Relaxed surfaces of Ge3Si (P-4m2)

Miller indices refer to the conventional cell with roughly a = 4.0 Å, c = 5.7 Å. A slab's termination, or an adsorbate's site, needn't be the most stable one. Unless it was free, the lattice is the bulk crystal's, which may come from another functional.

A (113) slab with N added as an adsorbate (30 Ge, 1 N and 10 Si atoms), relaxed in RPBE with the first 23 atoms held:
41
Lattice="5.7265 0 0 0 20.6386 0 0 0 21.8339" pbc="T T F"
Ge 5.179 19.857 5.663
Ge 4.059 5.775 6.324
Ge 2.028 11.722 6.376
Ge 4.685 1.516 6.591
Ge 1.567 16.227 6.579
Si 5.5 3.791 6.928
Ge 3.161 18.434 6.981
Si 2.567 13.987 7.15
Ge 5.144 7.841 7.44
Ge 4.057 10.238 7.65
Ge 1.31 20.186 7.622
Si 2.818 1.456 8.167
Si 0.204 11.822 8.157
Ge 1.585 3.547 8.485
Ge 4.552 13.832 8.522
Ge 3.017 5.649 8.757
Ge 0.147 15.966 8.774
Ge 1.375 7.646 9.057
Ge 4.289 17.966 9.209
Si 2.841 9.521 9.667
Si 0.05 19.84 9.667
Ge 4.289 1.075 10.125
Ge 1.375 11.396 10.277
Ge 0.035 3.119 10.533
Ge 3.027 13.387 10.577
Ge 4.361 5.223 10.817
Ge 1.58 15.491 10.845
Si 0.17 7.109 11.136
Si 2.8 17.591 11.169
Ge 4.17 8.878 11.744
Ge 1.287 19.499 11.722
Ge 5.2 11.237 11.901
Ge 1.862 2.942 12.344
N 1.408 6.595 12.259
Ge 3.161 0.573 12.354
Si 5.495 15.241 12.401
Si 2.603 5.337 12.582
Ge 4.651 17.497 12.743
Ge 4.074 13.262 13.015
Ge 2.534 7.619 13.595
Ge 5.231 19.764 13.708

A (113) slab with N added as an adsorbate (30 Ge, 1 N and 10 Si atoms), relaxed in RPBE with the first 23 atoms held:
41
Lattice="5.7265 0 0 0 20.6386 0 0 0 21.8339" pbc="T T F"
Ge 5.179 19.857 5.663
Ge 4.059 5.775 6.324
Ge 2.028 11.722 6.376
Ge 4.685 1.516 6.591
Ge 1.567 16.227 6.579
Si 5.5 3.791 6.928
Ge 3.161 18.434 6.981
Si 2.567 13.987 7.15
Ge 5.144 7.841 7.44
Ge 4.057 10.238 7.65
Ge 1.31 20.186 7.622
Si 2.818 1.456 8.167
Si 0.204 11.822 8.157
Ge 1.585 3.547 8.485
Ge 4.552 13.832 8.522
Ge 3.017 5.649 8.757
Ge 0.147 15.966 8.774
Ge 1.375 7.646 9.057
Ge 4.289 17.966 9.209
Si 2.841 9.521 9.667
Si 0.05 19.84 9.667
Ge 4.289 1.075 10.125
Ge 1.375 11.396 10.277
Ge 0.035 3.114 10.507
Ge 3.055 13.354 10.581
Ge 4.588 5.362 10.833
Ge 1.58 15.417 10.829
Si 0.301 7.337 11.227
Si 2.81 17.493 11.152
Ge 4.087 8.868 11.672
Ge 1.281 19.351 11.696
Ge 5.163 11.234 11.909
Ge 3.23 0.277 12.344
Ge 1.769 2.471 12.391
Si 5.523 15.167 12.416
Si 2.837 5.521 12.517
Ge 4.652 17.41 12.737
N 2.34 4.025 13.024
Ge 4.053 13.247 13.045
Ge 2.05 7.772 13.116
Ge 5.271 19.642 13.724

A (113) slab (30 Ge and 10 Si atoms), relaxed in RPBE with the first 23 atoms held:
40
Lattice="5.7265 0 0 0 20.6386 0 0 0 21.8339" pbc="T T F"
Ge 5.179 19.857 5.663
Ge 4.059 5.775 6.324
Ge 2.028 11.722 6.376
Ge 4.685 1.516 6.591
Ge 1.567 16.227 6.579
Si 5.5 3.791 6.928
Ge 3.161 18.434 6.981
Si 2.567 13.987 7.15
Ge 5.144 7.841 7.44
Ge 4.057 10.238 7.65
Ge 1.31 20.186 7.622
Si 2.818 1.456 8.167
Si 0.204 11.822 8.157
Ge 1.585 3.547 8.485
Ge 4.552 13.832 8.522
Ge 3.017 5.649 8.757
Ge 0.147 15.966 8.774
Ge 1.375 7.646 9.057
Ge 4.289 17.966 9.209
Si 2.841 9.521 9.667
Si 0.05 19.84 9.667
Ge 4.289 1.075 10.125
Ge 1.375 11.396 10.277
Ge 0.148 3.075 10.56
Ge 3.018 13.391 10.578
Ge 4.551 5.21 10.811
Ge 1.585 15.492 10.848
Si 0.204 7.22 11.178
Si 2.82 17.582 11.168
Ge 4.057 8.803 11.684
Ge 1.312 19.492 11.713
Ge 5.147 11.198 11.898
Si 2.57 5.049 12.188
Ge 3.163 0.606 12.354
Si 5.501 15.246 12.405
Ge 4.688 17.523 12.742
Ge 1.564 2.808 12.76
Ge 2.026 7.313 12.963
Ge 4.06 13.263 13.013
Ge 5.18 19.82 13.673
